Relaxed structures: NaNbO3/NaSbO3 on NdGaO3(001)

Each layer is strained to the substrate's lattice, and an alloy is one ordered cell. In a superlattice, the layers' middles were held while the interfaces relaxed.

Bulk NaNbO3, strained in its (001) plane, started from a⁻a⁻c⁻ tilts (NaNbO3), relaxed in r2SCAN:
{"group": "C2/c", "cell": {"a": 9.525, "b": 5.47, "c": 5.47, "beta": 124.43}, "sites": [["Na", "4e", 0, 0.2425, 0.75], ["Nb", "4d", 0.25, 0.25, 0.5], ["O", "4e", 0, 0.1982, 0.25], ["O", "8f", 0.2252, 0.4527, 0.7728]]}

A superlattice of the two layers (24 Na, 11 Nb, 72 O and 13 Sb atoms), relaxed in r2SCAN:
120
Lattice="5.47 0 0 0 5.47 0 0 0 46.3149" pbc="T T T"
Nb 0 0.007 0.018
Sb 2.737 2.743 0.017
O 3.891 1.171 0.32
O 4.31 3.901 0.317
O 0.375 0.077 1.956
Na 5.447 2.592 1.963
O 2.34 2.826 1.952
Na 2.754 5.33 1.961
O 3.875 1.141 3.631
O 4.337 3.874 3.637
Nb 0.003 0 3.902
Nb 2.735 2.737 3.895
O 1.136 1.598 4.172
O 1.603 4.334 4.176
Na 2.723 0.145 5.846
O 3.104 2.652 5.84
Na 0.012 2.877 5.844
O 5.097 5.388 5.848
O 1.133 1.599 7.521
O 1.602 4.334 7.521
Nb 0 0 7.791
Nb 2.735 2.735 7.791
O 3.868 1.136 8.062
O 4.337 3.871 8.062
O 0.371 0.082 9.739
Na 5.457 2.592 9.739
O 2.364 2.817 9.739
Na 2.748 5.327 9.739
O 3.868 1.136 11.416
O 4.337 3.871 11.416
Nb 0 0 11.687
Nb 2.735 2.735 11.687
O 1.133 1.599 11.958
O 1.602 4.334 11.958
Na 2.722 0.143 13.635
O 3.106 2.653 13.635
Na 0.013 2.878 13.635
O 5.099 5.388 13.635
O 1.133 1.6 15.312
O 1.602 4.335 15.312
Nb 0 0.001 15.582
Nb 2.736 2.736 15.582
O 3.868 1.136 15.852
O 4.338 3.871 15.852
O 0.37 0.085 17.53
Na 5.461 2.595 17.53
O 2.366 2.82 17.53
Na 2.746 5.329 17.529
O 3.871 1.143 19.194
O 4.333 3.879 19.194
Nb 0.001 0.006 19.473
Nb 2.74 2.74 19.473
O 1.138 1.599 19.729
O 1.596 4.333 19.729
Na 2.708 0.163 21.393
O 3.137 2.649 21.418
Na 0.029 2.899 21.394
O 5.067 5.384 21.418
O 1.126 1.596 22.995
O 1.608 4.33 22.995
Sb 2.735 2.728 23.344
Sb 0.001 5.463 23.343
O 3.86 1.127 23.674
O 4.345 3.862 23.674
O 0.481 0.12 25.257
Na 5.43 2.535 25.252
O 2.253 2.855 25.257
Na 2.775 5.27 25.252
O 3.866 1.138 26.824
O 4.339 3.873 26.824
Sb 2.735 2.733 27.171
Sb 0 5.468 27.171
O 1.131 1.593 27.516
O 1.604 4.327 27.516
Na 2.694 0.196 29.084
O 3.217 2.612 29.085
Na 0.041 2.931 29.084
O 4.987 5.347 29.085
O 1.131 1.595 30.654
O 1.604 4.33 30.654
Sb 0 0 30.999
Sb 2.735 2.735 30.999
O 3.866 1.14 31.344
O 4.339 3.875 31.344
O 0.482 0.122 32.913
Na 5.429 2.538 32.913
O 2.253 2.857 32.913
Na 2.776 5.273 32.913
O 3.866 1.14 34.483
O 4.339 3.875 34.483
Sb 0 0 34.828
Sb 2.735 2.735 34.828
O 1.131 1.595 35.173
O 1.604 4.33 35.173
Na 2.694 0.197 36.742
O 3.217 2.613 36.742
Na 0.041 2.932 36.742
O 4.988 5.348 36.742
O 1.131 1.595 38.312
O 1.605 4.33 38.311
Sb 0 0 38.655
Sb 2.735 2.735 38.658
O 3.867 1.14 39.002
O 4.34 3.875 39.002
O 0.484 0.12 40.569
Na 5.43 2.538 40.573
O 2.254 2.859 40.572
Na 2.777 5.272 40.572
O 3.863 1.135 42.144
O 4.341 3.868 42.148
Sb 2.736 2.731 42.488
Sb 0.001 5.467 42.479
O 1.132 1.595 42.829
O 1.606 4.327 42.838
Na 2.711 0.173 44.42
O 3.205 2.623 44.407
Na 0.042 2.909 44.418
O 5.061 5.388 44.397
O 1.58 4.312 46.047
O 1.163 1.579 46.052
